Relaxed surfaces of RhBe2Cu2 (I4/mmm)

Miller indices refer to the conventional cell with roughly a = 2.7 Å, c = 14.5 Å. A slab's termination, or an adsorbate's site, needn't be the most stable one. Unless it was free, the lattice is the bulk crystal's, which may come from another functional.

A (001) slab (4 Be, 4 Cu and 2 Rh atoms), relaxed in RPBE with the first 7 atoms held:
10
Lattice="2.7853 0 0 0 2.7853 0 0 0 27.1263" pbc="T T F"
Be 0 0 6.077
Rh 1.393 1.393 7.198
Be 0 0 8.532
Cu 1.393 1.393 9.927
Cu 0 0 11.61
Be 1.393 1.393 13.017
Rh 0 0 14.316
Be 1.393 1.393 15.588
Cu 0 0 17.003
Cu 1.393 1.393 18.568

A (001) slab with H added as an adsorbate (16 Be, 16 Cu, 1 H and 8 Rh atoms), relaxed in RPBE with the first 28 atoms held:
41
Lattice="5.5707 0 0 0 5.5707 0 0 0 27.1263" pbc="T T F"
Be 0 0 6.077
Be 2.785 0 6.077
Be 0 2.785 6.077
Be 2.785 2.785 6.077
Rh 1.393 1.393 7.198
Rh 4.178 1.393 7.198
Rh 1.393 4.178 7.198
Rh 4.178 4.178 7.198
Be 0 0 8.532
Be 2.785 0 8.532
Be 0 2.785 8.532
Be 2.785 2.785 8.532
Cu 1.393 1.393 9.927
Cu 4.178 1.393 9.927
Cu 1.393 4.178 9.927
Cu 4.178 4.178 9.927
Cu 0 0 11.61
Cu 2.785 0 11.61
Cu 0 2.785 11.61
Cu 2.785 2.785 11.61
Be 1.393 1.393 13.017
Be 4.178 1.393 13.017
Be 1.393 4.178 13.017
Be 4.178 4.178 13.017
Rh 0 0 14.316
Rh 2.785 0 14.316
Rh 0 2.785 14.316
Rh 2.785 2.785 14.316
Be 1.377 1.393 15.594
Be 4.193 1.393 15.594
Be 1.432 4.178 15.602
Be 4.139 4.178 15.602
Cu 0 2.82 16.989
Cu 0 5.536 16.989
Cu 2.785 0.105 17.055
Cu 2.785 2.68 17.055
Cu 1.43 4.178 18.559
Cu 4.141 4.178 18.559
Cu 1.292 1.393 18.722
Cu 4.279 1.393 18.722
H 0 1.393 19.787

A (001) slab with H added as an adsorbate (16 Be, 16 Cu, 1 H and 8 Rh atoms), relaxed in RPBE with the first 28 atoms held:
41
Lattice="5.5707 0 0 0 5.5707 0 0 0 27.1263" pbc="T T F"
Cu 1.393 1.393 6.046
Cu 4.178 1.393 6.046
Cu 1.393 4.178 6.046
Cu 4.178 4.178 6.046
Cu 0 0 7.611
Cu 2.785 0 7.611
Cu 0 2.785 7.611
Cu 2.785 2.785 7.611
Be 1.393 1.393 9.01
Be 4.178 1.393 9.01
Be 1.393 4.178 9.01
Be 4.178 4.178 9.01
Rh 0 0 10.31
Rh 2.785 0 10.31
Rh 0 2.785 10.31
Rh 2.785 2.785 10.31
Be 1.393 1.393 11.61
Be 4.178 1.393 11.61
Be 1.393 4.178 11.61
Be 4.178 4.178 11.61
Cu 0 0 13.017
Cu 2.785 0 13.017
Cu 0 2.785 13.017
Cu 2.785 2.785 13.017
Cu 1.393 1.393 14.7
Cu 4.178 1.393 14.7
Cu 1.393 4.178 14.7
Cu 4.178 4.178 14.7
Be 0.043 0.038 16.078
Be 2.75 0.036 16.076
Be 0.044 2.741 16.081
Be 2.747 2.742 16.078
Rh 4.185 1.391 17.406
Rh 1.394 4.171 17.406
Rh 4.178 4.178 17.358
Rh 1.403 1.382 17.603
Be 2.847 2.848 18.536
Be 5.512 2.844 18.532
Be 5.508 5.509 18.536
Be 2.845 5.511 18.551
H 1.628 1.157 19.228

A (001) slab with H added as an adsorbate (16 Be, 16 Cu, 1 H and 8 Rh atoms), relaxed in RPBE with the first 28 atoms held:
41
Lattice="5.5707 0 0 0 5.5707 0 0 0 27.1263" pbc="T T F"
Be 0 0 6.077
Be 2.785 0 6.077
Be 0 2.785 6.077
Be 2.785 2.785 6.077
Rh 1.393 1.393 7.198
Rh 4.178 1.393 7.198
Rh 1.393 4.178 7.198
Rh 4.178 4.178 7.198
Be 0 0 8.532
Be 2.785 0 8.532
Be 0 2.785 8.532
Be 2.785 2.785 8.532
Cu 1.393 1.393 9.927
Cu 4.178 1.393 9.927
Cu 1.393 4.178 9.927
Cu 4.178 4.178 9.927
Cu 0 0 11.61
Cu 2.785 0 11.61
Cu 0 2.785 11.61
Cu 2.785 2.785 11.61
Be 1.393 1.393 13.017
Be 4.178 1.393 13.017
Be 1.393 4.178 13.017
Be 4.178 4.178 13.017
Rh 0 0 14.316
Rh 2.785 0 14.316
Rh 0 2.785 14.316
Rh 2.785 2.785 14.316
Be 1.403 1.403 15.585
Be 4.168 1.404 15.584
Be 1.404 4.168 15.584
Be 4.166 4.166 15.584
Cu 2.788 0.001 16.998
Cu 0.001 2.788 16.998
Cu 5.568 5.568 16.99
Cu 2.782 2.782 17.067
Cu 1.375 1.375 18.615
Cu 4.193 1.38 18.615
Cu 1.38 4.193 18.615
Cu 4.188 4.188 18.614
H 0.024 0.024 18.917

A (001) slab with N added as an adsorbate (16 Be, 16 Cu, 1 N and 8 Rh atoms), relaxed in RPBE with the first 28 atoms held:
41
Lattice="5.5707 0 0 0 5.5707 0 0 0 27.1263" pbc="T T F"
Cu 1.393 1.393 6.046
Cu 4.178 1.393 6.046
Cu 1.393 4.178 6.046
Cu 4.178 4.178 6.046
Cu 0 0 7.611
Cu 2.785 0 7.611
Cu 0 2.785 7.611
Cu 2.785 2.785 7.611
Be 1.393 1.393 9.01
Be 4.178 1.393 9.01
Be 1.393 4.178 9.01
Be 4.178 4.178 9.01
Rh 0 0 10.31
Rh 2.785 0 10.31
Rh 0 2.785 10.31
Rh 2.785 2.785 10.31
Be 1.393 1.393 11.61
Be 4.178 1.393 11.61
Be 1.393 4.178 11.61
Be 4.178 4.178 11.61
Cu 0 0 13.017
Cu 2.785 0 13.017
Cu 0 2.785 13.017
Cu 2.785 2.785 13.017
Cu 1.393 1.393 14.7
Cu 4.178 1.393 14.7
Cu 1.393 4.178 14.7
Cu 4.178 4.178 14.7
Be 2.907 2.907 16.219
Be 5.449 2.907 16.219
Be 2.907 5.449 16.219
Be 5.449 5.449 16.219
Rh 1.393 1.393 17.133
Rh 4.178 1.393 17.459
Rh 1.393 4.178 17.459
Rh 4.178 4.178 17.842
Be 0.247 0.247 18.817
Be 2.538 0.247 18.817
Be 0.247 2.538 18.817
Be 2.538 2.538 18.817
N 1.393 1.393 19.392

A (001) slab with N added as an adsorbate (16 Be, 16 Cu, 1 N and 8 Rh atoms), relaxed in RPBE with the first 28 atoms held:
41
Lattice="5.5707 0 0 0 5.5707 0 0 0 27.1263" pbc="T T F"
Cu 1.393 1.393 6.046
Cu 4.178 1.393 6.046
Cu 1.393 4.178 6.046
Cu 4.178 4.178 6.046
Cu 0 0 7.611
Cu 2.785 0 7.611
Cu 0 2.785 7.611
Cu 2.785 2.785 7.611
Be 1.393 1.393 9.01
Be 4.178 1.393 9.01
Be 1.393 4.178 9.01
Be 4.178 4.178 9.01
Rh 0 0 10.31
Rh 2.785 0 10.31
Rh 0 2.785 10.31
Rh 2.785 2.785 10.31
Be 1.393 1.393 11.61
Be 4.178 1.393 11.61
Be 1.393 4.178 11.61
Be 4.178 4.178 11.61
Cu 0 0 13.017
Cu 2.785 0 13.017
Cu 0 2.785 13.017
Cu 2.785 2.785 13.017
Cu 1.393 1.393 14.7
Cu 4.178 1.393 14.7
Cu 1.393 4.178 14.7
Cu 4.178 4.178 14.7
Be 2.815 0 16.06
Be 5.541 0 16.06
Be 2.807 2.785 16.099
Be 5.549 2.785 16.099
Rh 1.393 1.366 17.396
Rh 1.393 4.204 17.396
Rh 4.178 1.374 17.457
Rh 4.178 4.197 17.457
Be 0.084 2.785 18.485
Be 2.701 2.785 18.485
Be 0.121 0 18.778
Be 2.664 0 18.778
N 4.178 0 19.185

A (001) slab (16 Be, 16 Cu and 8 Rh atoms), relaxed in RPBE with the first 28 atoms held:
40
Lattice="5.5707 0 0 0 5.5707 0 0 0 27.1263" pbc="T T F"
Cu 1.393 1.393 6.046
Cu 4.178 1.393 6.046
Cu 1.393 4.178 6.046
Cu 4.178 4.178 6.046
Cu 0 0 7.611
Cu 2.785 0 7.611
Cu 0 2.785 7.611
Cu 2.785 2.785 7.611
Be 1.393 1.393 9.01
Be 4.178 1.393 9.01
Be 1.393 4.178 9.01
Be 4.178 4.178 9.01
Rh 0 0 10.31
Rh 2.785 0 10.31
Rh 0 2.785 10.31
Rh 2.785 2.785 10.31
Be 1.393 1.393 11.61
Be 4.178 1.393 11.61
Be 1.393 4.178 11.61
Be 4.178 4.178 11.61
Cu 0 0 13.017
Cu 2.785 0 13.017
Cu 0 2.785 13.017
Cu 2.785 2.785 13.017
Cu 1.393 1.393 14.7
Cu 4.178 1.393 14.7
Cu 1.393 4.178 14.7
Cu 4.178 4.178 14.7
Be 2.789 2.789 16.09
Be 5.567 2.789 16.09
Be 2.789 5.567 16.09
Be 5.567 5.567 16.09
Rh 1.393 1.393 17.417
Rh 4.178 1.393 17.423
Rh 1.393 4.178 17.423
Rh 4.178 4.178 17.43
Be 0.003 0.003 18.546
Be 2.782 0.003 18.546
Be 0.003 2.782 18.546
Be 2.782 2.782 18.546
